Relaxed structures from a DFT study of MoNCl2 adsorbed on Mo/N-terminated β-Mo2N(001)

They can include metastable forms and reference structures, such as a clean host or a free molecule. Learned potentials proposed many of the starting structures, and made any amorphous part.

A slab (Cl2Mo73N37), relaxed in rev-vdW-DF2 with the first 72 atoms held:
112
Lattice="12.0037 0 0 -3.0009 9.0027 0 0 0 27.5" pbc="T T F"
Mo 1.511 1.5 6
Mo 7.512 1.5 6
Mo -1.49 4.501 6
Mo 4.511 4.501 6
Mo 1.51 7.502 6
Mo 7.512 7.502 6
N 0.01 0 6.094
N 6.012 0 6.094
N 3.011 3.001 6.094
N 9.013 3.001 6.094
N 0.01 6.002 6.094
N 6.012 6.002 6.094
Mo 4.511 1.5 6.189
Mo 10.513 1.5 6.189
Mo 1.511 4.501 6.189
Mo 7.512 4.501 6.189
Mo -1.49 7.502 6.189
Mo 4.511 7.502 6.189
Mo 3.011 0 7.997
Mo 9.013 0 7.997
Mo 0.01 3.001 7.997
Mo 6.012 3.001 7.997
Mo 3.011 6.002 7.997
Mo 9.013 6.002 7.997
N 1.511 1.5 8.091
N 7.512 1.5 8.091
N -1.49 4.501 8.091
N 4.511 4.501 8.091
N 1.51 7.502 8.091
N 7.512 7.502 8.091
Mo 0.01 0 8.185
Mo 6.012 0 8.185
Mo 3.011 3.001 8.185
Mo 9.013 3.001 8.185
Mo 0.01 6.002 8.185
Mo 6.012 6.002 8.185
Mo 4.511 1.5 9.993
Mo 10.513 1.5 9.993
Mo 1.511 4.501 9.993
Mo 7.512 4.501 9.993
Mo -1.49 7.502 9.993
Mo 4.511 7.502 9.993
N 3.011 0 10.088
N 9.013 0 10.088
N 0.01 3.001 10.088
N 6.012 3.001 10.088
N 3.011 6.002 10.088
N 9.013 6.002 10.088
Mo 1.511 1.5 10.182
Mo 7.512 1.5 10.182
Mo -1.49 4.501 10.182
Mo 4.511 4.501 10.182
Mo 1.51 7.502 10.182
Mo 7.512 7.502 10.182
Mo 0.01 0 11.99
Mo 6.012 0 11.99
Mo 3.011 3.001 11.99
Mo 9.013 3.001 11.99
Mo 0.01 6.002 11.99
Mo 6.012 6.002 11.99
N 4.511 1.5 12.084
N 10.513 1.5 12.084
N 1.511 4.501 12.084
N 7.512 4.501 12.084
N -1.49 7.502 12.084
N 4.511 7.502 12.084
Mo 3.011 0 12.178
Mo 9.013 0 12.178
Mo 0.01 3.001 12.178
Mo 6.012 3.001 12.178
Mo 3.011 6.002 12.178
Mo 9.013 6.002 12.178
N 5.994 6.015 14.047
N 6.007 0 14.051
Mo 1.492 1.488 14.149
Mo 7.517 1.519 14.116
N 3.012 2.998 14.059
N 9.003 3.005 14.052
Mo 10.508 4.473 14.148
N 0.019 5.991 14.056
Mo 7.532 7.508 14.123
N -2.988 8.995 14.052
Mo 10.541 1.528 14.232
Mo 4.495 4.511 14.16
Mo 1.514 7.5 14.164
Mo 4.467 7.471 14.246
Mo 4.509 1.5 14.264
Mo 1.533 4.516 14.257
Mo 7.512 4.527 14.251
Mo -1.49 7.481 14.254
Mo 3.009 0.003 15.97
Mo -0.026 2.952 16.024
Mo 5.99 3 15.963
Mo 0.03 6.025 16.047
Mo 3.001 6.002 15.977
Mo 6.002 5.977 16.036
Mo 9.011 5.982 15.963
Mo 2.981 8.991 16.044
Mo 9.021 0.017 16.061
Mo -0.023 0.07 16.13
Mo 3.037 3.026 16.055
Mo 9.091 2.978 16.13
N 7.445 1.541 16.212
N 7.542 7.441 16.223
N 1.563 1.521 16.263
N -1.447 4.536 16.268
N 4.5 4.526 16.352
N 1.513 7.504 16.354
N 9.053 0.057 18.109
Mo 10.277 1.27 18.144
Cl 8.974 3.225 18.629
Cl -2.779 8.964 18.629

A slab (Cl2Mo73N37, net moment 0.3 μB), relaxed in rev-vdW-DF2 with the first 72 atoms held:
112
Lattice="12.0037 0 0 -3.0009 9.0027 0 0 0 27.5" pbc="T T F"
Mo 1.511 1.5 6
Mo 7.512 1.5 6
Mo -1.49 4.501 6
Mo 4.511 4.501 6
Mo 1.51 7.502 6
Mo 7.512 7.502 6
N 0.01 0 6.094
N 6.012 0 6.094
N 3.011 3.001 6.094
N 9.013 3.001 6.094
N 0.01 6.002 6.094
N 6.012 6.002 6.094
Mo 4.511 1.5 6.189
Mo 10.513 1.5 6.189
Mo 1.511 4.501 6.189
Mo 7.512 4.501 6.189
Mo -1.49 7.502 6.189
Mo 4.511 7.502 6.189
Mo 3.011 0 7.997
Mo 9.013 0 7.997
Mo 0.01 3.001 7.997
Mo 6.012 3.001 7.997
Mo 3.011 6.002 7.997
Mo 9.013 6.002 7.997
N 1.511 1.5 8.091
N 7.512 1.5 8.091
N -1.49 4.501 8.091
N 4.511 4.501 8.091
N 1.51 7.502 8.091
N 7.512 7.502 8.091
Mo 0.01 0 8.185
Mo 6.012 0 8.185
Mo 3.011 3.001 8.185
Mo 9.013 3.001 8.185
Mo 0.01 6.002 8.185
Mo 6.012 6.002 8.185
Mo 4.511 1.5 9.993
Mo 10.513 1.5 9.993
Mo 1.511 4.501 9.993
Mo 7.512 4.501 9.993
Mo -1.49 7.502 9.993
Mo 4.511 7.502 9.993
N 3.011 0 10.088
N 9.013 0 10.088
N 0.01 3.001 10.088
N 6.012 3.001 10.088
N 3.011 6.002 10.088
N 9.013 6.002 10.088
Mo 1.511 1.5 10.182
Mo 7.512 1.5 10.182
Mo -1.49 4.501 10.182
Mo 4.511 4.501 10.182
Mo 1.51 7.502 10.182
Mo 7.512 7.502 10.182
Mo 0.01 0 11.99
Mo 6.012 0 11.99
Mo 3.011 3.001 11.99
Mo 9.013 3.001 11.99
Mo 0.01 6.002 11.99
Mo 6.012 6.002 11.99
N 4.511 1.5 12.084
N 10.513 1.5 12.084
N 1.511 4.501 12.084
N 7.512 4.501 12.084
N -1.49 7.502 12.084
N 4.511 7.502 12.084
Mo 3.011 0 12.178
Mo 9.013 0 12.178
Mo 0.01 3.001 12.178
Mo 6.012 3.001 12.178
Mo 3.011 6.002 12.178
Mo 9.013 6.002 12.178
N 9.02 3.004 14.048
N 0.01 6.013 14.049
N 6.015 6.005 14.047
N -0.007 0.021 14.056
N 3.019 2.992 14.063
Mo -1.469 4.508 14.129
Mo 4.5 4.512 14.084
N 3.018 8.994 14.064
Mo 1.522 1.541 14.183
Mo 7.531 1.477 14.157
Mo 10.451 1.457 14.235
Mo 1.541 4.538 14.233
Mo -1.511 7.539 14.25
Mo 1.524 7.46 14.164
Mo 7.502 7.502 14.16
Mo 4.483 1.48 14.267
Mo 7.523 4.506 14.253
Mo 4.538 7.526 14.255
Mo 0.005 0.008 16.042
Mo 6.036 2.969 15.953
Mo 8.94 2.994 16.042
Mo 6.072 6.05 16.044
Mo 8.988 6.002 15.963
Mo 0.016 8.999 15.98
Mo 6.004 8.99 15.978
Mo 6.001 0.036 16.057
Mo -0.025 2.996 16.082
Mo 2.925 3.102 16.133
N 4.673 4.477 16.146
Mo 2.986 5.88 16.082
Mo 0.019 6.043 16.118
N 10.412 4.515 16.22
N 1.544 1.437 16.309
N 1.556 7.536 16.291
N 7.526 1.463 16.358
N 7.528 7.547 16.364
N 2.669 4.502 17.689
Mo 0.937 4.438 18.058
Cl -0.406 2.512 18.585
Cl -0.316 6.402 18.612

A slab (Cl2Mo73N37), relaxed in rev-vdW-DF2 with the first 72 atoms held:
112
Lattice="12.0037 0 0 -3.0009 9.0027 0 0 0 27.5" pbc="T T F"
Mo 1.511 1.5 6
Mo 7.512 1.5 6
Mo -1.49 4.501 6
Mo 4.511 4.501 6
Mo 1.51 7.502 6
Mo 7.512 7.502 6
N 0.01 0 6.094
N 6.012 0 6.094
N 3.011 3.001 6.094
N 9.013 3.001 6.094
N 0.01 6.002 6.094
N 6.012 6.002 6.094
Mo 4.511 1.5 6.189
Mo 10.513 1.5 6.189
Mo 1.511 4.501 6.189
Mo 7.512 4.501 6.189
Mo -1.49 7.502 6.189
Mo 4.511 7.502 6.189
Mo 3.011 0 7.997
Mo 9.013 0 7.997
Mo 0.01 3.001 7.997
Mo 6.012 3.001 7.997
Mo 3.011 6.002 7.997
Mo 9.013 6.002 7.997
N 1.511 1.5 8.091
N 7.512 1.5 8.091
N -1.49 4.501 8.091
N 4.511 4.501 8.091
N 1.51 7.502 8.091
N 7.512 7.502 8.091
Mo 0.01 0 8.185
Mo 6.012 0 8.185
Mo 3.011 3.001 8.185
Mo 9.013 3.001 8.185
Mo 0.01 6.002 8.185
Mo 6.012 6.002 8.185
Mo 4.511 1.5 9.993
Mo 10.513 1.5 9.993
Mo 1.511 4.501 9.993
Mo 7.512 4.501 9.993
Mo -1.49 7.502 9.993
Mo 4.511 7.502 9.993
N 3.011 0 10.088
N 9.013 0 10.088
N 0.01 3.001 10.088
N 6.012 3.001 10.088
N 3.011 6.002 10.088
N 9.013 6.002 10.088
Mo 1.511 1.5 10.182
Mo 7.512 1.5 10.182
Mo -1.49 4.501 10.182
Mo 4.511 4.501 10.182
Mo 1.51 7.502 10.182
Mo 7.512 7.502 10.182
Mo 0.01 0 11.99
Mo 6.012 0 11.99
Mo 3.011 3.001 11.99
Mo 9.013 3.001 11.99
Mo 0.01 6.002 11.99
Mo 6.012 6.002 11.99
N 4.511 1.5 12.084
N 10.513 1.5 12.084
N 1.511 4.501 12.084
N 7.512 4.501 12.084
N -1.49 7.502 12.084
N 4.511 7.502 12.084
Mo 3.011 0 12.178
Mo 9.013 0 12.178
Mo 0.01 3.001 12.178
Mo 6.012 3.001 12.178
Mo 3.011 6.002 12.178
Mo 9.013 6.002 12.178
N 6.015 5.998 14.026
N 6.008 0.006 14.071
N 3 3.011 14.05
N 9.025 2.985 14.052
Mo 4.512 4.532 14.134
N 0.015 6.001 14.056
Mo 7.488 7.499 14.133
N -2.991 9 14.054
Mo 1.5 1.509 14.157
Mo 7.515 1.482 14.164
Mo -1.484 4.496 14.16
Mo 1.524 7.502 14.162
Mo 4.522 7.491 14.247
Mo 4.518 1.519 14.255
Mo 10.547 1.524 14.254
Mo 1.481 4.479 14.254
Mo 7.517 4.482 14.258
Mo -1.494 7.497 14.261
Mo 0.058 0.015 16.049
Mo 3.005 0.015 15.981
Mo 3.007 2.948 16.043
Mo 0.006 3.011 15.976
Mo 5.995 2.991 15.976
Mo 9.007 3.024 16.041
Mo -0.018 6.006 16.05
Mo 9.028 6.005 15.971
Mo 3.026 6.042 16.106
Mo 5.961 6.039 16.147
Mo 3.068 8.954 16.072
Mo 5.982 8.975 16.103
N 4.49 4.45 16.239
N 7.577 7.501 16.231
N 7.49 1.547 16.288
N 1.452 7.543 16.278
N 1.495 1.519 16.358
N -1.487 4.494 16.353
N 5.947 6.059 18.214
Mo 4.735 7.281 18.179
Cl 9.059 0.215 18.607
Cl 2.781 5.983 18.609

A slab (Cl2Mo73N37), relaxed in rev-vdW-DF2 with the first 72 atoms held:
112
Lattice="12.0037 0 0 -3.0009 9.0027 0 0 0 27.5" pbc="T T F"
Mo 1.511 1.5 6
Mo 7.512 1.5 6
Mo -1.49 4.501 6
Mo 4.511 4.501 6
Mo 1.51 7.502 6
Mo 7.512 7.502 6
N 0.01 0 6.094
N 6.012 0 6.094
N 3.011 3.001 6.094
N 9.013 3.001 6.094
N 0.01 6.002 6.094
N 6.012 6.002 6.094
Mo 4.511 1.5 6.189
Mo 10.513 1.5 6.189
Mo 1.511 4.501 6.189
Mo 7.512 4.501 6.189
Mo -1.49 7.502 6.189
Mo 4.511 7.502 6.189
Mo 3.011 0 7.997
Mo 9.013 0 7.997
Mo 0.01 3.001 7.997
Mo 6.012 3.001 7.997
Mo 3.011 6.002 7.997
Mo 9.013 6.002 7.997
N 1.511 1.5 8.091
N 7.512 1.5 8.091
N -1.49 4.501 8.091
N 4.511 4.501 8.091
N 1.51 7.502 8.091
N 7.512 7.502 8.091
Mo 0.01 0 8.185
Mo 6.012 0 8.185
Mo 3.011 3.001 8.185
Mo 9.013 3.001 8.185
Mo 0.01 6.002 8.185
Mo 6.012 6.002 8.185
Mo 4.511 1.5 9.993
Mo 10.513 1.5 9.993
Mo 1.511 4.501 9.993
Mo 7.512 4.501 9.993
Mo -1.49 7.502 9.993
Mo 4.511 7.502 9.993
N 3.011 0 10.088
N 9.013 0 10.088
N 0.01 3.001 10.088
N 6.012 3.001 10.088
N 3.011 6.002 10.088
N 9.013 6.002 10.088
Mo 1.511 1.5 10.182
Mo 7.512 1.5 10.182
Mo -1.49 4.501 10.182
Mo 4.511 4.501 10.182
Mo 1.51 7.502 10.182
Mo 7.512 7.502 10.182
Mo 0.01 0 11.99
Mo 6.012 0 11.99
Mo 3.011 3.001 11.99
Mo 9.013 3.001 11.99
Mo 0.01 6.002 11.99
Mo 6.012 6.002 11.99
N 4.511 1.5 12.084
N 10.513 1.5 12.084
N 1.511 4.501 12.084
N 7.512 4.501 12.084
N -1.49 7.502 12.084
N 4.511 7.502 12.084
Mo 3.011 0 12.178
Mo 9.013 0 12.178
Mo 0.01 3.001 12.178
Mo 6.012 3.001 12.178
Mo 3.011 6.002 12.178
Mo 9.013 6.002 12.178
N 3.012 3.011 14.026
N 9.009 3.001 14.046
N 0.011 0.004 14.051
Mo 1.509 1.529 14.087
Mo 7.497 1.51 14.083
N -0.006 6.014 14.063
N 6.02 5.99 14.065
N 3.018 8.99 14.069
Mo 4.53 1.532 14.246
Mo 4.507 4.47 14.157
Mo 10.498 4.498 14.17
Mo -1.551 7.454 14.235
Mo 1.546 7.515 14.173
Mo 7.537 7.474 14.161
Mo 10.523 1.509 14.254
Mo 1.501 4.54 14.253
Mo 7.545 4.525 14.255
Mo 4.493 7.475 14.268
Mo 6.048 8.977 15.946
Mo 3.018 0.055 16.049
Mo -0.005 3 15.971
Mo 9.072 3.044 16.043
Mo 0.006 6.016 16.049
Mo 3.026 6.002 15.995
Mo 9.018 5.994 15.987
Mo 8.952 8.976 16.045
Mo 5.892 0.06 16.133
N 7.674 1.466 16.141
Mo 5.977 2.867 16.105
Mo 2.977 3.026 16.1
Mo 6.009 6.011 16.057
N 1.408 1.497 16.197
N 4.54 4.506 16.291
N 1.521 7.433 16.331
N -1.47 4.54 16.366
N 7.522 7.452 16.363
N 5.655 1.47 17.637
Mo 3.912 1.274 18.056
Cl 2.59 3.216 18.555
Cl 3.367 0.031 19.924

A slab (Cl2Mo73N37), relaxed in rev-vdW-DF2 with the first 72 atoms held:
112
Lattice="12.0037 0 0 -3.0009 9.0027 0 0 0 27.5" pbc="T T F"
Mo 1.511 1.5 6
Mo 7.512 1.5 6
Mo -1.49 4.501 6
Mo 4.511 4.501 6
Mo 1.51 7.502 6
Mo 7.512 7.502 6
N 0.01 0 6.094
N 6.012 0 6.094
N 3.011 3.001 6.094
N 9.013 3.001 6.094
N 0.01 6.002 6.094
N 6.012 6.002 6.094
Mo 4.511 1.5 6.189
Mo 10.513 1.5 6.189
Mo 1.511 4.501 6.189
Mo 7.512 4.501 6.189
Mo -1.49 7.502 6.189
Mo 4.511 7.502 6.189
Mo 3.011 0 7.997
Mo 9.013 0 7.997
Mo 0.01 3.001 7.997
Mo 6.012 3.001 7.997
Mo 3.011 6.002 7.997
Mo 9.013 6.002 7.997
N 1.511 1.5 8.091
N 7.512 1.5 8.091
N -1.49 4.501 8.091
N 4.511 4.501 8.091
N 1.51 7.502 8.091
N 7.512 7.502 8.091
Mo 0.01 0 8.185
Mo 6.012 0 8.185
Mo 3.011 3.001 8.185
Mo 9.013 3.001 8.185
Mo 0.01 6.002 8.185
Mo 6.012 6.002 8.185
Mo 4.511 1.5 9.993
Mo 10.513 1.5 9.993
Mo 1.511 4.501 9.993
Mo 7.512 4.501 9.993
Mo -1.49 7.502 9.993
Mo 4.511 7.502 9.993
N 3.011 0 10.088
N 9.013 0 10.088
N 0.01 3.001 10.088
N 6.012 3.001 10.088
N 3.011 6.002 10.088
N 9.013 6.002 10.088
Mo 1.511 1.5 10.182
Mo 7.512 1.5 10.182
Mo -1.49 4.501 10.182
Mo 4.511 4.501 10.182
Mo 1.51 7.502 10.182
Mo 7.512 7.502 10.182
Mo 0.01 0 11.99
Mo 6.012 0 11.99
Mo 3.011 3.001 11.99
Mo 9.013 3.001 11.99
Mo 0.01 6.002 11.99
Mo 6.012 6.002 11.99
N 4.511 1.5 12.084
N 10.513 1.5 12.084
N 1.511 4.501 12.084
N 7.512 4.501 12.084
N -1.49 7.502 12.084
N 4.511 7.502 12.084
Mo 3.011 0 12.178
Mo 9.013 0 12.178
Mo 0.01 3.001 12.178
Mo 6.012 3.001 12.178
Mo 3.011 6.002 12.178
Mo 9.013 6.002 12.178
Mo -1.466 4.505 13.848
N 6.022 0.016 14.046
Mo 1.531 7.502 14.041
N 0.002 0.01 14.052
Mo 1.547 1.453 14.105
N 3.001 3.009 14.055
N 9.029 3.015 14.095
N 0.005 5.996 14.089
N 6.003 6.016 14.061
Mo 7.48 7.546 14.149
Mo 7.542 1.496 14.171
Mo 4.487 4.51 14.176
Mo 7.479 4.492 14.242
Mo 4.48 1.488 14.263
Mo 10.468 1.472 14.292
Mo 1.506 4.533 14.287
Mo -1.45 7.507 14.266
Mo 4.521 7.517 14.262
N -1.437 4.458 15.864
Mo 9.017 0.001 16.007
Mo 6.031 0.055 16.04
Mo 2.987 3.029 16.046
Mo 5.974 3.007 15.962
Mo 8.916 5.898 16.021
Mo 3.009 5.999 15.963
Mo 5.991 6.015 16.049
Mo 0.038 8.983 15.968
Mo 9.012 8.955 16.038
Mo 8.872 3.035 16.146
Mo 0.026 2.892 16.178
Mo -0.003 6.089 16.214
N 1.578 7.528 16.182
N 1.581 1.411 16.253
N 7.485 7.51 16.34
N 7.483 1.5 16.373
N 4.508 4.499 16.352
N 8.834 4.57 17.61
Mo -1.284 4.483 17.817
Cl 0.223 2.763 18.672
Cl 0.169 6.247 18.704
